Relaxed structures: P-4m2 HgCdTe2(100) [zincblende (110)] on F-43m BAs(110)

1 cell of HgCdTe2(100) on 2 of BAs(110), with [010] along [001]; the film is strained by +3.7% and +3.1% in the plane and −2.9% along its normal. The learned potential PET-MAD placed the film on the substrate, for up to three pairs of terminations. DFT then relaxed up to 6 Å on each side of the interface, with the rest of the substrate held and the rest of the film rigid, and the same atoms of each slab alone.

The interface (28 As, 28 B, 5 Cd, 5 Hg and 10 Te atoms), relaxed in r2SCAN+rVV10:
76
Lattice="0 4.7805 0 -6.7606 0 0 0 0 57.6" pbc="T T F"
As -3.384 1.116 6.514
As -0.004 1.116 6.514
B -5.073 2.119 7.041
B -1.693 2.119 7.041
B -3.381 4.776 8.341
B -0.001 4.776 8.341
As -5.071 3.611 8.356
As -1.69 3.611 8.356
As -6.758 1.188 10.042
As -3.378 1.188 10.042
B -5.068 2.383 10.059
B -1.688 2.383 10.059
B -3.38 0 11.734
B 0 0 11.734
As -5.07 3.585 11.734
As -1.69 3.585 11.734
As -3.38 1.195 13.424
As 0 1.195 13.424
B -5.07 2.39 13.424
B -1.69 2.39 13.424
B -3.38 0 15.114
B 0 0 15.114
As -5.07 3.585 15.114
As -1.69 3.585 15.114
As -3.38 1.195 16.805
As 0 1.195 16.805
B -5.07 2.39 16.805
B -1.69 2.39 16.805
B -3.38 0 18.495
B 0 0 18.495
As -5.07 3.585 18.495
As -1.69 3.585 18.495
As -3.38 1.195 20.185
As 0 1.195 20.185
B -5.07 2.39 20.185
B -1.69 2.39 20.185
B -3.38 0 21.875
B 0 0 21.875
As -5.07 3.585 21.875
As -1.69 3.585 21.875
As -3.38 1.195 23.565
As 0 1.195 23.565
B -5.07 2.39 23.565
B -1.69 2.39 23.565
B -3.378 4.759 25.232
B -0.004 0.004 25.269
As -5.079 3.58 25.252
As -1.682 3.584 25.256
As -3.361 1.227 26.914
B -5.079 2.352 26.911
B -1.691 2.408 26.942
As -0.019 1.196 26.992
B -3.312 4.525 28.238
As -5.04 3.566 28.591
B -0.027 4.701 28.609
As -1.701 3.47 28.781
Te -6.622 0.605 30.881
Cd -5.065 2.918 31.107
Hg -1.734 0.51 32.998
Te -3.253 2.915 33.163
Te -6.728 0.56 35.288
Cd -5.122 2.95 35.288
Hg -1.751 0.523 37.528
Te -3.367 2.921 37.524
Te -6.728 0.56 39.764
Cd -5.122 2.95 39.764
Hg -1.751 0.523 42.004
Te -3.367 2.921 42.001
Te -6.728 0.56 44.24
Cd -5.122 2.95 44.24
Hg -1.751 0.523 46.481
Te -3.367 2.921 46.477
Te -6.684 0.525 48.71
Cd -5.086 2.916 48.77
Hg -2.202 0.511 50.352
Te -3.46 2.907 51.087

The strained slab of P-4m2 HgCdTe2(100) [zincblende (110)] alone (5 Cd, 5 Hg and 10 Te atoms), relaxed in r2SCAN+rVV10:
20
Lattice="0 4.7805 0 -6.7606 0 0 0 0 33.6" pbc="T T F"
Te -0.026 0.582 6.581
Cd -5.522 2.973 7.351
Hg -1.635 0.575 8.887
Te -3.272 2.963 9.012
Te -6.692 0.565 11.22
Cd -5.086 2.955 11.22
Hg -1.714 0.528 13.46
Te -3.33 2.926 13.456
Te -6.692 0.565 15.696
Cd -5.086 2.955 15.696
Hg -1.714 0.528 17.936
Te -3.33 2.926 17.933
Te -6.692 0.565 20.172
Cd -5.086 2.955 20.172
Hg -1.714 0.528 22.413
Te -3.33 2.926 22.409
Te -6.648 0.531 24.642
Cd -5.049 2.921 24.702
Hg -2.165 0.516 26.283
Te -3.423 2.912 27.019

The interface (28 As, 28 B, 5 Cd, 5 Hg and 10 Te atoms), relaxed in r2SCAN+rVV10:
76
Lattice="0 4.7805 0 -6.7606 0 0 0 0 57.6" pbc="T T F"
As -3.384 1.116 6.527
As -0.004 1.116 6.527
B -5.073 2.119 7.054
B -1.693 2.119 7.054
As -5.071 3.611 8.369
As -1.69 3.611 8.369
B -3.381 4.776 8.353
B -0.001 4.776 8.353
As -6.758 1.188 10.055
As -3.378 1.188 10.055
B -5.068 2.383 10.072
B -1.688 2.383 10.072
B -3.38 0 11.747
B 0 0 11.747
As -5.07 3.585 11.747
As -1.69 3.585 11.747
As -3.38 1.195 13.437
As 0 1.195 13.437
B -5.07 2.39 13.437
B -1.69 2.39 13.437
B -3.38 0 15.127
B 0 0 15.127
As -5.07 3.585 15.127
As -1.69 3.585 15.127
As -3.38 1.195 16.817
As 0 1.195 16.817
B -5.07 2.39 16.817
B -1.69 2.39 16.817
B -3.38 0 18.508
B 0 0 18.508
As -5.07 3.585 18.508
As -1.69 3.585 18.508
As -3.38 1.195 20.198
As 0 1.195 20.198
B -5.07 2.39 20.198
B -1.69 2.39 20.198
B -3.38 0 21.888
B 0 0 21.888
As -5.07 3.585 21.888
As -1.69 3.585 21.888
As -3.38 1.195 23.578
As 0 1.195 23.578
B -5.07 2.39 23.578
B -1.69 2.39 23.578
B -6.756 4.759 25.245
B -3.383 0.005 25.284
As -5.06 3.584 25.268
As -1.697 3.581 25.263
As -6.735 1.23 26.923
B -1.697 2.349 26.922
As -3.398 1.193 27.01
B -5.066 2.41 26.956
B -6.681 4.531 28.246
As -1.659 3.588 28.575
B -3.412 4.708 28.648
As -5.08 3.466 28.797
Te -3.242 0.567 30.895
Hg -1.529 2.78 31.002
Cd -5.142 0.562 32.957
Te -6.655 2.951 33.163
Te -3.423 0.578 35.263
Hg -1.807 2.975 35.267
Cd -5.179 0.548 37.503
Te -0.024 2.939 37.503
Te -3.423 0.578 39.739
Hg -1.807 2.975 39.743
Cd -5.179 0.548 41.979
Te -0.024 2.939 41.979
Te -3.423 0.578 44.215
Hg -1.807 2.975 44.219
Cd -5.179 0.548 46.455
Te -0.024 2.939 46.455
Te -3.363 0.562 48.651
Hg -1.735 2.957 48.782
Cd -5.607 0.566 50.316
Te -0.121 2.956 51.082

The strained slab of P-4m2 HgCdTe2(100) [zincblende (110)] alone (5 Cd, 5 Hg and 10 Te atoms), relaxed in r2SCAN+rVV10:
20
Lattice="0 4.7805 0 -6.7606 0 0 0 0 33.6" pbc="T T F"
Te -3.499 0.589 6.593
Hg -2.275 2.98 7.355
Cd -5.14 0.582 8.893
Te -6.741 2.972 8.979
Te -3.423 0.579 11.196
Hg -1.807 2.977 11.2
Cd -5.178 0.55 13.436
Te -0.024 2.94 13.436
Te -3.423 0.579 15.673
Hg -1.807 2.977 15.677
Cd -5.178 0.55 17.913
Te -0.024 2.94 17.913
Te -3.423 0.579 20.149
Hg -1.807 2.977 20.153
Cd -5.178 0.55 22.389
Te -0.024 2.94 22.389
Te -3.362 0.564 24.584
Hg -1.734 2.958 24.716
Cd -5.606 0.568 26.25
Te -0.12 2.957 27.015
